Relaxed point defects in LuGe2 (Cmcm)

Each is one defect in a periodic cell, named by the atoms that it adds and removes. Nearby atoms may have rearranged, and its site needn't be the most stable one. Unless it was free, the lattice is the bulk crystal's, which may come from another functional.

One Lu vacancy (Ge36Lu17), relaxed in r2SCAN:
53
Lattice="-5.9182 -7.8991 0 0 -15.7981 0 0 0 11.5265" pbc="T T T"
Ge -3.981 -19.939 0.961
Ge -1.963 -16.586 0.961
Lu -3.954 -14.17 0.961
Ge -1.937 -12.04 0.961
Ge 0 -8.77 0.961
Ge -3.955 -8.687 0.961
Lu -1.964 -6.271 0.961
Ge 0 -4.028 0.961
Ge -1.851 -14.918 2.808
Ge -4.067 -7.019 2.808
Lu -3.933 -17.455 2.875
Ge -3.944 -11.783 2.875
Ge 0 -11.783 2.906
Lu -1.985 -9.556 2.875
Ge 0 -7.115 2.878
Ge -1.974 -3.884 2.875
Lu 0 -1.631 2.883
Ge -3.937 -19.814 4.806
Ge -1.981 -16.576 4.781
Lu -3.935 -14.156 4.775
Lu 0 -14.146 4.839
Ge -1.982 -11.915 4.806
Ge -3.938 -8.677 4.781
Ge 0 -8.742 4.804
Lu -1.983 -6.257 4.775
Ge 0 -4.021 4.797
Lu -3.946 -17.45 6.724
Ge -1.985 -14.977 6.724
Ge -3.958 -11.785 6.724
Ge 0 -11.784 6.724
Lu -1.972 -9.551 6.724
Ge -3.933 -7.078 6.724
Ge 0 -7.061 6.724
Ge -1.96 -3.886 6.724
Lu 0 -1.638 6.724
Ge -3.937 -19.814 8.641
Lu 0 -14.146 8.608
Ge -1.982 -11.915 8.641
Ge 0 -8.742 8.644
Ge -1.981 -16.576 8.667
Lu -3.935 -14.156 8.673
Ge -3.938 -8.677 8.667
Lu -1.983 -6.257 8.673
Ge 0 -4.021 8.65
Ge 0 -11.783 10.542
Lu -3.933 -17.455 10.572
Ge -1.851 -14.918 10.64
Ge -3.944 -11.783 10.572
Lu -1.985 -9.556 10.572
Ge 0 -7.115 10.569
Ge -4.067 -7.019 10.64
Ge -1.974 -3.884 10.572
Lu 0 -1.631 10.564

One Ge vacancy (Ge35Lu18), relaxed in r2SCAN:
53
Lattice="-5.9182 -7.8991 0 0 -15.7981 0 0 0 11.5265" pbc="T T T"
Ge -3.921 -19.779 0.961
Ge -1.926 -16.695 0.961
Lu -3.878 -14.149 0.961
Lu 0 -14.124 0.961
Ge -1.997 -11.88 0.961
Ge -3.992 -8.796 0.961
Ge 0 -8.704 0.961
Lu -2.041 -6.25 0.961
Lu -3.952 -17.443 2.876
Ge -1.946 -15.016 2.876
Ge -3.886 -11.807 2.899
Ge 0 -11.788 2.925
Lu -1.967 -9.544 2.876
Ge -3.972 -7.117 2.876
Ge 0 -7.038 2.857
Ge -2.033 -3.908 2.899
Lu 0 -1.695 2.936
Ge -3.914 -19.798 4.772
Ge -1.973 -16.632 4.812
Lu -3.938 -14.151 4.797
Lu 0 -14.125 4.82
Ge -2.004 -11.899 4.772
Ge -3.945 -8.733 4.812
Ge 0 -8.69 4.793
Lu -1.981 -6.252 4.797
Ge 0 -4.019 4.764
Lu -3.96 -17.453 6.724
Ge -1.971 -14.984 6.724
Ge -3.907 -11.806 6.724
Ge 0 -11.787 6.724
Lu -1.959 -9.554 6.724
Ge -3.947 -7.085 6.724
Ge 0 -7.061 6.724
Ge -2.012 -3.907 6.724
Lu 0 -1.685 6.724
Ge -1.973 -16.632 8.635
Lu 0 -14.125 8.628
Ge -3.945 -8.733 8.635
Ge -3.914 -19.798 8.676
Lu -3.938 -14.151 8.65
Ge -2.004 -11.899 8.676
Ge 0 -8.69 8.654
Lu -1.981 -6.252 8.65
Ge 0 -4.019 8.684
Ge -3.886 -11.807 10.549
Ge 0 -11.788 10.522
Ge -2.033 -3.908 10.549
Lu 0 -1.695 10.512
Lu -3.952 -17.443 10.571
Ge -1.946 -15.016 10.572
Lu -1.967 -9.544 10.571
Ge -3.972 -7.117 10.572
Ge 0 -7.038 10.59
